Relaxed surfaces of MnCoV5N7 (P3m1)

Miller indices refer to the conventional cell with roughly a = 2.8 Å, c = 18.1 Å. A slab's termination, or an adsorbate's site, needn't be the most stable one. Unless it was free, the lattice is the bulk crystal's, which may come from another functional.

A (0001) slab (2 Co, 2 Mn, 14 N and 10 V atoms, net moment 3.8 μB), relaxed in r2SCAN with the first 14 atoms held:
28
Lattice="2.7502 0 0 0 4.7634 0 0 0 32.741" pbc="T T F"
N 0 1.588 12.287
N 1.375 3.97 12.287
V 0 0 13.602
V 1.375 2.382 13.602
N 0 1.588 14.913
N 1.375 3.97 14.913
V 0 0 16.232
V 1.375 2.382 16.232
N 0 1.588 17.54
N 1.375 3.97 17.54
V 0 0 18.862
V 1.375 2.382 18.862
N 0 1.588 20.152
N 1.375 3.97 20.152
N 1.375 0.792 7.433
Mn 0 0.035 8.35
Mn 1.375 2.408 8.367
N 0 1.586 9.744
N 1.375 3.961 9.706
V 0 4.761 10.95
V 1.375 2.386 10.966
V 1.375 2.378 21.526
V 0 4.762 21.496
N 0 1.573 22.721
N 1.375 3.977 22.661
Co 0 0.044 24.018
Co 1.375 2.421 24.096
N 0 3.225 24.907

A (0001) slab (1 Co, 1 Mn, 7 N and 5 V atoms, net moment 0.2 μB), relaxed in r2SCAN with the first 6 atoms held:
14
Lattice="2.7502 0 0 -1.3751 2.3817 0 0 0 31.3322" pbc="T T F"
N 0 1.588 12.287
V 0 0 13.602
N 0 1.588 14.913
V 0 0 16.232
N 0 1.588 17.54
V 0 0 18.862
N 1.375 0.794 7.428
Mn 0 0 8.311
N 0 1.588 9.736
V 0 0 10.954
N 0 1.588 20.161
V 0 0 21.502
N 0 1.588 22.748
Co 0 0 24.019

A (01-17) slab (6 Co, 6 Mn, 42 N and 30 V atoms, net moment 1.4 μB), relaxed in r2SCAN with the first 28 atoms held:
84
Lattice="2.7502 0 0 -1.3751 24.6679 0 0 0 23.8446" pbc="T T F"
N 0 2.746 10.84
N 1.375 6.291 10.82
N 0 9.836 10.801
N 1.375 13.371 10.791
N 0 16.858 10.825
N 0 23.886 10.843
V 1.375 15.444 11.044
V 1.375 1.241 11.142
V 0 4.788 11.122
V 1.375 8.336 11.099
V 0 11.884 11.078
Co 0 18.929 11.08
Mn 1.375 22.387 11.141
N 0 21.04 11.298
N 0 14.981 12.546
N 0 0.828 12.598
N 1.375 4.356 12.595
N 0 7.9 12.576
N 1.375 11.446 12.556
N 1.375 18.468 12.58
V 1.375 13.493 12.833
V 0 17.054 12.799
Co 1.375 20.538 12.836
V 0 2.851 12.898
V 1.375 6.397 12.877
V 0 9.946 12.855
Mn 0 23.996 12.896
N 1.375 22.65 13.054
N 0 13.256 7.153
N 0 6.545 7.349
N 1.375 10.089 7.33
N 1.375 3.002 7.379
N 0 17.881 7.429
Mn 1.375 19.263 7.371
N 0 20.711 7.355
N 1.375 24.123 7.403
V 1.375 12.155 7.546
V 1.375 5.202 7.634
V 0 8.738 7.618
V 0 1.663 7.658
Co 0 16.077 7.738
V 0 22.763 7.69
N 1.375 15.197 8.971
N 1.375 1.153 9.107
N 0 4.693 9.088
N 1.375 8.226 9.069
N 0 11.736 9.099
N 1.375 22.288 9.099
V 0 13.806 9.235
V 0 6.726 9.345
V 1.375 10.262 9.339
Co 1.375 17.457 9.339
Mn 0 20.741 9.293
V 1.375 3.185 9.365
N 1.375 19.418 9.448
V 1.375 24.308 9.382
N 1.375 2.467 14.342
N 0 5.972 14.35
N 1.375 9.513 14.316
N 0 13.047 14.303
N 1.375 16.575 14.299
N 0 20.091 14.382
V 0 7.997 14.629
V 1.375 11.532 14.612
V 0 15.074 14.591
V 1.375 18.627 14.565
Co 0 22.118 14.562
V 1.375 4.45 14.696
Mn 0 1.02 14.76
N 0 24.301 14.831
N 1.375 7.588 16.106
N 0 11.099 16.093
N 1.375 14.63 16.08
N 0 18.149 16.067
Co 1.375 23.51 16.144
N 0 4.153 16.185
V 0 13.14 16.243
V 1.375 16.691 16.232
V 0 6.087 16.305
V 1.375 9.597 16.262
V 0 20.31 16.279
N 1.375 21.605 16.364
N 0 1.325 16.615
Mn 1.375 2.64 16.607
